Relaxed surfaces of Mo3Ge (Pm-3n)

Miller indices refer to the conventional cell with roughly a = 4.9 Å. A slab's termination, or an adsorbate's site, needn't be the most stable one. Unless it was free, the lattice is the bulk crystal's, which may come from another functional.

A (100) slab (12 Ge and 36 Mo atoms), relaxed in r2SCAN:
48
Lattice="6.9783 0 0 0 6.9783 0 0 0 29.3833" pbc="T T F"
Mo 1.745 1.745 7.555
Ge 3.572 3.572 8.351
Ge 6.895 6.895 8.351
Mo 4.319 0.936 8.69
Mo 6.148 2.553 8.69
Mo 0.936 4.319 8.69
Mo 2.553 6.148 8.69
Mo 5.234 5.234 9.566
Mo 1.745 1.745 9.795
Mo 6.14 0.883 10.994
Mo 4.328 2.606 10.994
Ge 6.949 3.519 11.026
Mo 2.606 4.328 10.994
Mo 0.883 6.14 10.994
Ge 3.519 6.949 11.026
Mo 5.234 5.234 12.114
Mo 1.745 1.745 12.287
Ge 3.502 3.502 13.449
Ge 6.966 6.966 13.449
Mo 4.36 0.869 13.472
Mo 6.107 2.62 13.472
Mo 0.869 4.36 13.472
Mo 2.62 6.107 13.472
Mo 1.745 1.745 14.714
Mo 5.234 5.234 14.67
Ge 3.476 0.013 15.934
Mo 6.109 0.871 15.911
Mo 4.358 2.618 15.911
Ge 0.013 3.476 15.934
Mo 2.618 4.358 15.911
Mo 0.871 6.109 15.911
Mo 5.234 5.234 17.096
Mo 1.745 1.745 17.27
Ge 0.03 0.03 18.358
Mo 4.372 0.838 18.389
Mo 6.095 2.651 18.389
Ge 3.46 3.46 18.358
Mo 0.838 4.372 18.389
Mo 2.651 6.095 18.389
Mo 5.234 5.234 19.588
Mo 1.745 1.745 19.817
Mo 6.042 0.83 20.693
Mo 4.425 2.659 20.693
Mo 2.659 4.425 20.693
Mo 0.83 6.042 20.693
Ge 3.406 0.083 21.032
Ge 0.083 3.406 21.032
Mo 5.234 5.234 21.828

A (100) slab (6 Ge and 18 Mo atoms), relaxed in r2SCAN with the first 8 atoms held:
24
Lattice="4.9344 0 0 0 4.9344 0 0 0 28.1497" pbc="T T F"
Mo 0 2.467 12.224
Ge 0 0 13.458
Mo 2.467 1.234 13.458
Mo 2.467 3.701 13.458
Mo 0 2.467 14.692
Mo 1.234 0 15.925
Mo 3.701 0 15.925
Ge 2.467 2.467 15.925
Mo 0 2.467 7.449
Ge 0 0 8.285
Mo 2.467 1.225 8.579
Mo 2.467 3.709 8.579
Mo 0 2.467 9.737
Mo 1.222 0 10.951
Mo 3.712 0 10.951
Ge 2.467 2.467 10.994
Mo 0 2.467 17.259
Ge 0 0 18.336
Mo 2.467 1.248 18.371
Mo 2.467 3.687 18.371
Mo 0 2.467 19.791
Mo 1.248 0 20.636
Mo 3.686 0 20.636
Ge 2.467 2.467 20.899

A (110) slab (6 Ge and 18 Mo atoms), relaxed in r2SCAN:
24
Lattice="4.9344 0 0 0 6.9783 0 0 0 25.0475" pbc="T T F"
Ge 2.467 6.918 7.411
Mo 0 6.354 8.2
Mo 2.467 4.309 8.266
Mo 1.258 1.71 9.136
Mo 3.677 1.71 9.136
Mo 0 4.385 9.697
Mo 2.467 6.018 9.916
Ge 2.467 3.484 10.809
Ge 0 6.945 10.814
Mo 0 2.642 11.625
Mo 2.467 0.888 11.671
Mo 1.234 5.23 12.524
Mo 3.701 5.23 12.524
Mo 0 0.888 13.377
Mo 2.467 2.642 13.422
Ge 0 3.484 14.239
Ge 2.467 6.945 14.233
Mo 0 6.018 15.131
Mo 2.467 4.385 15.35
Mo 1.21 1.71 15.912
Mo 3.725 1.71 15.912
Mo 0 4.309 16.782
Mo 2.467 6.354 16.847
Ge 0 6.918 17.636

A (211) slab (12 Ge and 36 Mo atoms), relaxed in r2SCAN:
48
Lattice="6.9783 0 0 0 8.5467 0 0 0 25.6596" pbc="T T F"
Mo 2.448 3.655 7.533
Mo 4.53 7.929 7.533
Ge 6.852 2.791 7.717
Ge 0.127 7.064 7.717
Mo 1.818 0.701 7.83
Mo 5.16 4.974 7.83
Mo 4.207 2.253 8.33
Mo 2.771 6.526 8.33
Mo 6.045 0.71 9.275
Mo 0.934 4.983 9.275
Mo 1.681 2.095 9.77
Mo 5.298 6.369 9.77
Ge 3.477 0.022 9.853
Ge 3.501 4.295 9.853
Mo 6.154 3.572 10.316
Mo 0.824 7.846 10.316
Mo 4.357 2.159 11.303
Mo 2.621 6.432 11.303
Ge 6.961 1.41 11.806
Mo 1.742 3.547 11.846
Ge 0.017 5.683 11.806
Mo 5.236 7.82 11.846
Mo 2.607 0.734 12.323
Mo 4.371 5.008 12.323
Mo 6.096 3.539 13.337
Mo 0.882 7.812 13.337
Mo 5.231 0.726 13.814
Mo 1.747 5 13.814
Ge 3.472 2.863 13.853
Ge 3.506 7.137 13.853
Mo 0.868 2.115 14.357
Mo 6.11 6.388 14.357
Mo 2.665 0.701 15.343
Mo 4.314 4.974 15.343
Ge 6.966 4.252 15.806
Ge 0.012 8.525 15.806
Mo 5.17 2.178 15.89
Mo 1.809 6.451 15.89
Mo 2.556 3.564 16.385
Mo 4.423 7.837 16.385
Mo 0.718 2.02 17.33
Mo 6.26 6.294 17.33
Mo 5.307 3.572 17.829
Mo 1.671 7.846 17.829
Ge 3.362 1.482 17.942
Ge 3.616 5.756 17.942
Mo 5.938 0.618 18.126
Mo 1.041 4.891 18.126

A (210) slab (20 Ge and 60 Mo atoms), relaxed in r2SCAN:
80
Lattice="4.9344 0 0 0 22.0674 0 0 0 25.6137" pbc="T T F"
Ge 0 22.035 7.432
Mo 0 4.585 8.087
Mo 0 15.531 8.092
Ge 2.467 3.281 8.221
Ge 2.467 14.264 8.157
Mo 2.467 0.446 8.35
Mo 2.467 5.961 8.447
Mo 2.467 11.503 8.49
Mo 2.467 16.976 8.486
Mo 1.221 8.854 8.575
Mo 3.714 8.854 8.575
Mo 1.22 19.944 8.56
Mo 3.715 19.944 8.56
Mo 0 2.301 8.894
Mo 0 13.339 8.961
Ge 0 17.717 9.388
Ge 0 6.694 9.478
Mo 0 11.04 9.921
Mo 0 0.045 10.103
Mo 2.467 1.655 10.493
Mo 2.467 12.715 10.542
Mo 1.236 4.42 10.588
Mo 3.699 4.42 10.588
Mo 2.467 7.142 10.599
Mo 1.242 15.437 10.584
Mo 3.693 15.437 10.584
Mo 2.467 18.171 10.589
Ge 2.467 9.929 10.667
Ge 2.467 20.981 10.664
Mo 0 8.88 11.178
Mo 0 19.885 11.167
Ge 0 2.215 11.657
Ge 0 13.218 11.681
Mo 0 17.65 12.238
Mo 0 6.629 12.26
Mo 1.236 0.006 12.818
Mo 3.698 0.006 12.818
Mo 2.467 2.766 12.764
Ge 2.467 5.517 12.807
Mo 2.467 8.268 12.85
Mo 1.236 11.027 12.796
Mo 3.698 11.027 12.796
Mo 2.467 13.794 12.8
Ge 2.467 16.551 12.807
Mo 2.467 19.307 12.814
Mo 0 4.405 13.354
Mo 0 15.451 13.376
Ge 0 19.883 13.933
Ge 0 8.818 13.957
Mo 0 2.154 14.436
Mo 0 13.216 14.447
Ge 2.467 1.105 14.946
Ge 2.467 12.12 14.95
Mo 2.467 3.891 15.015
Mo 1.236 6.614 15.025
Mo 3.699 6.614 15.025
Mo 2.467 14.931 15.024
Mo 1.242 17.664 15.03
Mo 3.693 17.664 15.03
Mo 2.467 9.379 15.121
Mo 2.467 20.386 15.072
Mo 0 10.989 15.511
Mo 0 22.061 15.693
Ge 0 4.34 16.136
Ge 0 15.384 16.226
Mo 0 8.733 16.72
Mo 0 19.762 16.652
Mo 1.221 2.18 17.038
Mo 3.714 2.18 17.038
Mo 1.22 13.158 17.053
Mo 3.715 13.158 17.053
Mo 2.467 16.125 17.127
Mo 2.467 21.598 17.123
Mo 2.467 5.073 17.167
Mo 2.467 10.588 17.263
Ge 2.467 7.752 17.393
Mo 0 6.448 17.527
Mo 0 17.57 17.522
Ge 2.467 18.837 17.457
Ge 0 11.066 18.181

A (111) slab (16 Ge and 48 Mo atoms), relaxed in r2SCAN:
64
Lattice="6.9783 0 0 0 12.0868 0 0 0 25.9756" pbc="T T F"
Mo 6.334 2.445 7.544
Mo 1.691 4.288 7.56
Mo 5.926 5.422 7.553
Ge 3.433 6.236 7.942
Ge 0 12.016 8.005
Mo 1.766 2.197 8.719
Mo 4.482 3.461 8.652
Mo 0.732 6.468 8.727
Mo 4.236 0.538 8.774
Mo 5.312 8.088 8.751
Mo 0.92 9.459 8.837
Ge 3.53 10.086 9.357
Ge 6.959 4.015 9.588
Mo 1.769 0.033 10.099
Mo 6.056 1.419 10.116
Mo 2.679 4.552 10.147
Mo 5.182 6.11 10.127
Mo 2.582 7.572 10.123
Mo 6.168 10.524 10.075
Ge 3.493 2.029 10.846
Ge 6.968 8.052 10.876
Mo 1.789 10.096 11.532
Mo 0.883 2.477 11.581
Mo 5.213 4.031 11.595
Mo 0.906 5.548 11.56
Mo 4.323 8.598 11.551
Mo 4.347 11.553 11.569
Ge 0.004 12.056 12.238
Ge 3.487 6.077 12.279
Mo 2.645 0.509 12.993
Mo 5.231 2 12.98
Mo 2.602 3.531 12.991
Mo 6.091 6.542 12.984
Mo 1.742 8.072 12.995
Mo 6.134 9.564 12.983
Ge 6.976 3.995 13.696
Ge 3.494 10.104 13.738
Mo 0.834 1.474 14.424
Mo 4.395 4.524 14.416
Mo 1.723 6.042 14.381
Mo 4.372 7.595 14.395
Mo 0.858 10.606 14.406
Mo 5.279 12.063 14.444
Ge 3.479 2.021 15.099
Ge 0.004 8.044 15.13
Mo 1.693 3.962 15.849
Mo 6.168 5.52 15.828
Mo 6.071 2.5 15.853
Mo 2.567 8.654 15.86
Mo 5.259 10.04 15.877
Mo 2.679 11.635 15.901
Ge 3.47 6.057 16.387
Ge 0.041 12.073 16.618
Mo 4.409 0.613 17.138
Mo 1.823 1.984 17.225
Mo 4.221 3.604 17.249
Mo 0.747 9.534 17.202
Mo 0.992 6.611 17.323
Mo 5.255 7.876 17.256
Ge 6.922 3.836 18.033
Ge 3.489 10.143 17.971
Mo 2.437 4.65 18.423
Mo 5.18 5.785 18.416
Mo 2.845 7.627 18.432

A (310) slab (28 Ge and 84 Mo atoms), relaxed in r2SCAN:
112
Lattice="4.9344 0 0 0 31.208 0 0 0 25.5028" pbc="T T F"
Mo 1.24 28.868 7.641
Mo 3.694 28.868 7.641
Mo 2.467 0.303 7.834
Ge 2.467 3.042 7.827
Mo 2.467 16.171 7.792
Ge 2.467 18.839 7.776
Mo 0 4.296 7.933
Mo 0 20.016 7.929
Ge 0 10.817 8.131
Ge 0 26.521 8.16
Mo 0 2.01 8.527
Mo 2.467 5.672 8.515
Mo 0 17.714 8.465
Mo 2.467 21.407 8.55
Mo 1.212 8.579 8.965
Mo 3.722 8.579 8.965
Mo 2.467 11.149 9.106
Mo 1.221 24.302 9.113
Mo 3.714 24.302 9.113
Ge 2.467 13.951 9.241
Mo 0 15.316 9.183
Mo 2.467 26.879 9.234
Mo 0 30.835 9.214
Ge 0 6.276 9.506
Ge 0 21.985 9.545
Ge 2.467 29.644 9.812
Mo 0 12.918 9.863
Mo 2.467 1.196 10.027
Mo 2.467 16.866 9.95
Mo 0 28.524 10.18
Mo 1.241 3.875 10.403
Mo 3.693 3.875 10.403
Mo 1.243 19.556 10.382
Mo 3.692 19.556 10.382
Mo 2.467 6.57 10.758
Mo 0 10.55 10.783
Mo 2.467 22.236 10.824
Mo 0 26.186 10.966
Ge 0 17.208 11.131
Ge 0 1.539 11.213
Ge 2.467 9.353 11.171
Mo 2.467 12.096 11.36
Ge 2.467 25.017 11.363
Mo 0 8.188 11.546
Mo 0 23.825 11.678
Mo 2.467 27.678 11.651
Mo 1.25 14.825 11.789
Mo 3.684 14.825 11.789
Mo 1.232 30.434 12.057
Mo 3.703 30.434 12.057
Mo 0 5.845 12.324
Mo 2.467 17.58 12.337
Mo 0 21.455 12.348
Mo 2.467 1.951 12.406
Ge 0 12.501 12.595
Ge 2.467 4.681 12.751
Ge 2.467 20.285 12.751
Ge 0 28.07 12.908
Mo 2.467 7.411 13.097
Mo 0 3.517 13.179
Mo 0 19.116 13.155
Mo 2.467 22.99 13.166
Mo 1.232 10.136 13.446
Mo 3.703 10.136 13.446
Mo 1.25 25.746 13.714
Mo 3.684 25.746 13.714
Mo 0 16.746 13.824
Mo 2.467 12.892 13.851
Mo 0 1.174 13.957
Ge 2.467 15.554 14.14
Mo 2.467 28.474 14.143
Ge 2.467 0.009 14.331
Ge 0 7.824 14.29
Ge 0 23.362 14.372
Mo 0 14.385 14.537
Mo 2.467 2.792 14.744
Mo 2.467 18.334 14.679
Mo 0 30.021 14.719
Mo 1.241 5.487 15.1
Mo 3.693 5.487 15.1
Mo 1.243 21.014 15.121
Mo 3.692 21.014 15.121
Mo 0 12.046 15.323
Mo 2.467 8.166 15.476
Mo 2.467 23.705 15.552
Mo 0 27.653 15.64
Ge 2.467 10.927 15.691
Ge 0 3.087 15.997
Ge 0 18.586 15.958
Mo 0 9.735 16.289
Mo 2.467 13.692 16.269
Mo 0 25.254 16.32
Ge 2.467 26.62 16.262
Mo 1.221 16.268 16.389
Mo 3.714 16.268 16.389
Mo 2.467 29.421 16.397
Mo 1.212 0.784 16.538
Mo 3.722 0.784 16.538
Mo 2.467 3.691 16.987
Mo 0 7.352 16.975
Mo 2.467 19.164 16.953
Mo 0 22.857 17.037
Ge 0 14.049 17.343
Ge 0 29.754 17.371
Mo 0 5.066 17.57
Mo 0 20.554 17.573
Ge 2.467 6.32 17.675
Mo 2.467 9.059 17.669
Ge 2.467 21.731 17.727
Mo 2.467 24.4 17.71
Mo 1.24 11.703 17.862
Mo 3.694 11.703 17.862

A (321) slab (16 Ge and 48 Mo atoms), relaxed in r2SCAN with the first 24 atoms held:
64
Lattice="8.5467 0 0 2.8489 10.6596 0 0 0 25.1302" pbc="T T F"
Mo 7.834 4.759 10.917
Mo 6.41 7.424 10.917
Mo 2.137 1.142 11.246
Mo 3.561 6.472 11.246
Ge 4.273 9.137 11.246
Ge 8.547 9.137 11.246
Mo 7.834 0.19 11.576
Mo 6.41 2.855 11.576
Mo 4.986 0.952 12.235
Mo 3.561 3.617 12.235
Mo 0.712 2.665 12.565
Ge 1.424 5.33 12.565
Ge 5.698 5.33 12.565
Mo 2.137 7.995 12.565
Mo 7.834 7.043 12.895
Mo 6.41 9.708 12.895
Mo 4.986 7.804 13.554
Mo 3.561 10.469 13.554
Ge 2.849 1.523 13.884
Ge 7.122 1.523 13.884
Mo 7.834 4.188 13.884
Mo 9.259 9.517 13.884
Mo 4.986 3.236 14.214
Mo 3.561 5.901 14.214
Ge 5.752 9.967 7.428
Mo 7.909 1.723 7.546
Mo 4.877 1.097 7.687
Mo 3.666 3.72 7.912
Mo 9.191 4.263 8.3
Mo 2.261 1.825 8.365
Ge 2.783 6.188 8.532
Mo 6.531 3.28 8.623
Ge 7.092 6.053 8.599
Mo 7.837 8.679 8.671
Mo 4.884 7.896 8.941
Mo 3.644 10.533 9.053
Mo 6.396 0.496 9.464
Mo 10.713 8.632 9.655
Mo 4.969 4.937 9.914
Ge 4.305 2.259 10.005
Ge 8.567 2.282 10.002
Mo 6.482 10.202 9.95
Mo 2.104 4.061 10.233
Mo 9.269 6.694 10.236
Mo 2.162 3.974 14.878
Mo 9.302 6.568 14.894
Ge 2.83 8.364 15.124
Ge 7.146 8.374 15.134
Mo 6.407 5.73 15.224
Mo 4.948 0.455 15.382
Mo 0.692 2.017 15.511
Mo 5.05 10.057 15.523
Mo 7.812 0.111 16.101
Mo 6.451 2.826 16.109
Mo 3.439 2.046 16.463
Mo 4.916 7.408 16.53
Ge 8.614 4.465 16.567
Ge 4.335 4.623 16.595
Mo 2.235 6.368 16.835
Mo 9.182 8.774 16.762
Mo 7.811 6.936 17.244
Mo 6.429 9.585 17.412
Mo 3.341 8.877 17.623
Ge 1.503 0.691 17.719

A (221) slab (28 Ge and 84 Mo atoms), relaxed in r2SCAN:
112
Lattice="11.0337 0 0 -4.4135 13.2404 0 0 0 26.0936" pbc="T T F"
Ge 1.061 0.295 7.438
Mo 7.877 5.57 7.549
Mo 5.445 12.168 7.467
Mo 7.649 0.615 7.942
Mo 5.427 7.29 7.976
Ge 2.204 4.435 8.128
Ge -0.005 10.998 8.137
Mo -0.487 4.224 8.199
Mo 5.219 4.423 8.199
Mo -2.721 10.916 8.166
Mo 2.889 11.027 8.186
Mo 9.794 1.414 8.61
Mo 7.54 8.101 8.618
Mo 5.521 10.219 8.842
Mo 3.264 0.269 8.921
Ge 5.48 1.834 8.868
Mo 7.753 3.597 8.854
Ge 3.236 8.468 8.878
Mo 1.043 6.855 8.997
Mo 1.061 2.182 9.378
Mo -1.187 8.787 9.405
Mo -1.576 5.883 9.62
Mo 3.91 5.815 9.681
Mo 1.672 12.439 9.703
Mo -3.831 12.426 9.78
Ge 6.661 5.894 9.887
Ge 4.425 12.481 9.896
Mo 3.273 2.907 10.152
Mo 1.034 9.523 10.156
Mo -1.093 11.655 10.522
Mo 7.682 1.682 10.585
Ge 9.916 3.331 10.604
Mo 1.14 5.013 10.556
Mo 5.454 8.313 10.58
Ge 7.709 9.926 10.607
Mo 5.518 3.651 10.973
Mo 3.288 10.263 10.997
Ge 2.213 0.726 11.396
Mo 4.987 0.749 11.375
Mo 10.5 0.74 11.424
Ge 0.004 7.349 11.415
Mo 8.318 7.344 11.408
Mo 2.776 7.357 11.369
Mo 7.727 4.401 11.814
Mo 5.505 11.008 11.834
Mo 1.109 3.121 12.231
Ge 3.328 4.787 12.19
Mo 5.503 6.461 12.233
Mo -1.11 9.748 12.224
Ge 1.097 11.399 12.201
Mo 3.287 13.088 12.24
Mo -1.101 5.157 12.64
Mo -3.325 11.775 12.651
Mo 3.855 2.203 13.027
Ge 6.62 2.207 13.047
Mo 1.643 8.825 13.04
Ge 4.413 8.827 13.047
Mo 9.385 2.211 13.067
Mo 7.184 8.829 13.054
Mo 1.118 5.879 13.443
Mo -1.106 12.497 13.453
Mo 1.098 1.292 13.863
Mo 5.54 4.566 13.854
Ge 7.73 6.255 13.893
Mo -1.096 7.906 13.87
Mo 3.324 11.193 13.86
Ge 5.499 12.867 13.904
Mo 5.513 0.013 14.28
Mo 3.322 6.646 14.26
Ge -0.006 3.687 14.697
Mo 2.74 3.673 14.67
Mo 8.253 3.664 14.719
Ge -2.21 10.305 14.679
Mo 0.509 10.31 14.686
Mo 6.051 10.297 14.725
Mo 7.722 0.763 15.12
Mo 5.539 7.391 15.096
Ge 3.325 1.082 15.49
Mo 5.558 2.732 15.509
Ge 1.118 7.728 15.487
Mo 3.373 9.341 15.513
Mo -3.346 12.64 15.538
Mo -1.114 5.999 15.571
Mo 9.968 1.506 15.942
Mo 7.793 8.131 15.938
Ge 4.402 5.173 16.197
Ge 2.166 11.76 16.207
Mo 1.624 5.228 16.314
Mo 7.155 5.215 16.391
Mo 4.917 11.838 16.412
Mo -0.63 11.771 16.474
Mo 1.146 2.231 16.715
Mo -1.02 8.867 16.688
Mo -3.25 10.799 17.097
Mo 5.487 0.817 17.239
Ge 7.76 2.58 17.226
Mo -1.057 4.144 17.173
Ge 5.591 9.186 17.216
Mo 3.306 7.435 17.252
Mo 3.446 2.999 17.483
Mo 1.287 9.553 17.476
Mo 2.693 0.19 17.895
Mo 5.938 6.626 17.908
Mo 0.514 6.738 17.927
Mo 3.608 13.231 17.895
Ge -2.202 6.656 17.956
Ge 6.623 13.219 17.965
Mo 3.4 10.364 18.117
Mo 5.592 3.798 18.151
Mo 0.95 12.084 18.545
Mo 3.382 5.486 18.626
Ge 1.146 4.119 18.656
